Relaxed structures: Fm-3m YSb(100) on Pnnm In4Se3(010)

8 cells of YSb(100) on 3 of In4Se3(010), with [010] along [001]; the film is strained by −0.1% and −1.0% in the plane and +0.4% along its normal. The learned potential PET-MAD placed the film on the substrate, for up to three pairs of terminations. DFT then relaxed up to 6 Å on each side of the interface, with the rest of the substrate held and the rest of the film rigid, and the same atoms of each slab alone.

The interface (72 In, 32 Sb, 54 Se and 32 Y atoms), relaxed in r2SCAN+rVV10:
190
Lattice="12.2554 0 0 0 12.3722 0 0 0 51.2" pbc="T T F"
Se 4.082 8.149 6.834
Se 8.167 8.149 6.834
Se 12.253 8.149 6.834
In 4.083 11.017 7.201
In 8.169 11.017 7.201
In 12.254 11.017 7.201
In 2.038 7.889 8.463
In 6.123 7.889 8.463
In 10.209 7.889 8.463
Se 2.042 10.443 9.507
Se 6.128 10.443 9.507
Se 10.213 10.443 9.507
In 2.05 6.507 10.875
In 6.135 6.507 10.875
In 10.221 6.507 10.875
In -0.001 10.434 11.336
In 4.084 10.434 11.336
In 8.169 10.434 11.336
Se 2.051 1.744 11.359
Se 6.137 1.744 11.359
Se 10.222 1.744 11.359
Se 0.005 7.881 12.122
Se 4.09 7.881 12.122
Se 8.176 7.881 12.122
In 2.04 4.151 12.408
In 6.125 4.151 12.408
In 10.21 4.151 12.408
In 0.011 0.523 12.656
In 4.096 0.523 12.656
In 8.181 0.523 12.656
Se 0 4.319 14.162
Se 4.085 4.319 14.162
Se 8.17 4.319 14.162
In 2.043 7.49 14.519
In 6.128 7.49 14.519
In 10.213 7.49 14.519
Se 2.043 10.444 14.527
Se 6.128 10.444 14.527
Se 10.213 10.444 14.527
In 0 1.779 15.124
In 4.085 1.779 15.124
In 8.17 1.779 15.124
In 0 10.593 16.198
In 4.085 10.593 16.198
In 8.17 10.593 16.198
Se 2.043 1.928 16.795
Se 6.128 1.928 16.795
Se 10.213 1.928 16.795
In 2.043 4.882 16.803
In 6.128 4.882 16.803
In 10.213 4.882 16.803
Se 0 8.053 17.16
Se 4.085 8.053 17.16
Se 8.17 8.053 17.16
In 0 12.056 18.551
In 4.085 12.056 18.551
In 8.17 12.056 18.551
In 2.043 8.176 18.917
In 6.128 8.176 18.917
In 10.213 8.176 18.917
Se 0 4.465 19.19
Se 4.085 4.465 19.19
Se 8.17 4.465 19.19
Se 2.043 10.651 19.854
Se 6.128 10.651 19.854
Se 10.213 10.651 19.854
In 0 1.99 20.127
In 4.085 1.99 20.127
In 8.17 1.99 20.127
In 2.043 5.87 20.493
In 6.128 5.87 20.493
In 10.213 5.87 20.493
Se 2.043 1.867 21.884
Se 6.128 1.867 21.884
Se 10.213 1.867 21.884
Se 0 8.114 22.249
Se 4.085 8.114 22.249
Se 8.17 8.114 22.249
In 0 11.068 22.241
In 4.085 11.068 22.241
In 8.17 11.068 22.241
In 2.043 4.407 22.847
In 6.128 4.407 22.847
In 10.213 4.407 22.847
In 2.043 7.965 23.92
In 6.128 7.965 23.92
In 10.213 7.965 23.92
In 0 1.304 24.525
In 4.085 1.304 24.525
In 8.17 1.304 24.525
Se 0 4.258 24.517
Se 4.085 4.258 24.517
Se 8.17 4.258 24.517
Se 2.043 10.506 24.882
Se 6.128 10.506 24.882
Se 10.213 10.506 24.882
In 2.026 6.702 26.394
In 6.135 6.714 26.398
In 10.219 6.677 26.378
In 4.084 10.321 26.631
In 8.174 10.297 26.615
In 12.253 10.286 26.602
Se 10.206 1.728 26.936
Se 2.084 1.759 26.892
Se 6.095 1.756 26.884
Se 4.081 7.944 27.707
Se 8.182 7.935 27.703
Se 12.245 7.939 27.703
In 1.966 4.291 27.797
In 6.164 4.285 27.771
In 10.255 4.281 27.79
In 0.049 0.306 28.032
In 8.114 0.319 28.072
In 4.092 0.36 28.148
Se 4.055 4.327 29.483
Se 8.234 4.296 29.552
Se 12.215 4.314 29.636
In 0.059 1.739 30.361
In 8.082 1.744 30.431
In 4.134 1.864 30.551
In 6.117 5.567 31.712
Se 10.222 1.463 31.95
Se 6.211 2.509 32.139
Se 1.948 2.112 32.169
In 10.18 4.314 32.207
In 2.895 4.717 32.464
Sb 0.856 5.865 34.798
Sb 6.988 5.906 34.856
Sb 3.922 9.009 34.874
Sb 10.049 9.003 34.851
Sb 0.85 12.032 34.918
Sb 6.97 12.058 34.886
Sb 3.916 2.848 35.046
Y 6.949 2.781 35.005
Y 10.041 12.119 34.983
Y 0.871 2.732 35.066
Sb 10.037 2.856 35.089
Y 10.045 5.922 35.098
Y 0.851 8.995 35.108
Y 6.994 9.023 35.124
Y 3.913 12.076 35.14
Y 3.933 5.96 35.176
Y 10.048 9.016 38.033
Y 6.993 12.096 38.038
Sb 0.851 2.795 38.127
Y 3.919 2.824 38.101
Sb 6.977 2.807 38.116
Y 10.037 2.822 38.114
Y 0.857 5.876 38.056
Y 6.996 5.889 38.066
Sb 10.056 5.927 38.132
Sb 0.855 8.97 38.121
Y 3.921 9.008 38.057
Sb 6.985 8.986 38.132
Y 0.838 12.077 38.053
Sb 3.917 12.097 38.14
Sb 10.043 12.1 38.089
Sb 3.924 5.92 38.165
Y 0.856 2.809 41.237
Sb 3.92 2.813 41.154
Y 6.984 2.809 41.237
Sb 10.048 2.813 41.154
Sb 0.856 5.906 41.154
Y 3.92 5.902 41.237
Sb 6.984 5.906 41.154
Y 10.048 5.902 41.237
Y 0.856 8.995 41.237
Sb 3.92 8.999 41.154
Y 6.984 8.995 41.237
Sb 10.048 8.999 41.154
Sb 0.856 12.092 41.154
Y 3.92 12.088 41.237
Sb 6.984 12.092 41.154
Y 10.048 12.088 41.237
Y 3.918 2.81 44.145
Y 10.045 2.81 44.145
Y 0.854 5.903 44.145
Y 6.981 5.903 44.145
Y 3.918 8.996 44.145
Y 10.045 8.996 44.145
Y 0.854 12.089 44.145
Y 6.981 12.089 44.145
Sb 0.856 2.812 44.404
Sb 6.983 2.812 44.404
Sb 3.919 5.905 44.404
Sb 10.047 5.905 44.404
Sb 0.856 8.998 44.404
Sb 6.983 8.998 44.404
Sb 3.919 12.091 44.404
Sb 10.047 12.091 44.404

The strained slab of Fm-3m YSb(100) alone (32 Sb and 32 Y atoms), relaxed in r2SCAN+rVV10:
64
Lattice="12.2554 0 0 0 12.3722 0 0 0 23.04" pbc="T T F"
Sb 3.916 2.816 6.765
Sb 10.043 2.816 6.765
Sb 0.852 5.909 6.765
Sb 6.979 5.909 6.765
Sb 3.916 9.002 6.765
Sb 10.043 9.002 6.765
Sb 0.852 12.095 6.765
Sb 6.979 12.095 6.765
Y 0.852 2.816 7.004
Y 6.979 2.816 7.004
Y 3.916 5.909 7.004
Y 10.043 5.909 7.004
Y 0.852 9.002 7.004
Y 6.979 9.002 7.004
Y 3.916 12.095 7.004
Y 10.043 12.095 7.004
Y 3.915 2.813 9.924
Y 10.043 2.813 9.924
Y 0.851 5.906 9.924
Y 6.979 5.906 9.924
Y 3.915 8.999 9.924
Y 10.043 8.999 9.924
Y 0.851 12.092 9.924
Y 6.979 12.092 9.924
Sb 0.851 2.813 10.014
Sb 6.979 2.813 10.014
Sb 3.915 5.906 10.014
Sb 10.043 5.906 10.014
Sb 0.851 8.999 10.014
Sb 6.979 8.999 10.014
Sb 3.915 12.092 10.014
Sb 10.043 12.092 10.014
Sb 3.914 2.81 13.025
Sb 10.041 2.81 13.025
Sb 0.85 5.903 13.025
Sb 6.977 5.903 13.025
Sb 3.914 8.996 13.025
Sb 10.041 8.996 13.025
Sb 0.85 12.089 13.025
Sb 6.977 12.089 13.025
Y 0.85 2.807 13.108
Y 6.977 2.807 13.108
Y 3.913 5.9 13.108
Y 10.041 5.9 13.108
Y 0.85 8.993 13.108
Y 6.977 8.993 13.108
Y 3.913 12.086 13.108
Y 10.041 12.086 13.108
Y 3.911 2.808 16.016
Y 10.039 2.808 16.016
Y 0.847 5.901 16.016
Y 6.975 5.901 16.016
Y 3.911 8.994 16.016
Y 10.039 8.994 16.016
Y 0.847 12.087 16.016
Y 6.975 12.087 16.016
Sb 0.849 2.81 16.274
Sb 6.976 2.81 16.274
Sb 3.913 5.903 16.274
Sb 10.04 5.903 16.274
Sb 0.849 8.996 16.274
Sb 6.976 8.996 16.274
Sb 3.913 12.089 16.274
Sb 10.04 12.089 16.274
